Relaxed crystal structures

YbGa (Pm-3m), relaxed in PBE:
{"group": "Pm-3m", "cell": {"a": 3.598}, "sites": [["Yb", "1a", 0, 0, 0], ["Ga", "1b", 0.5, 0.5, 0.5]]}
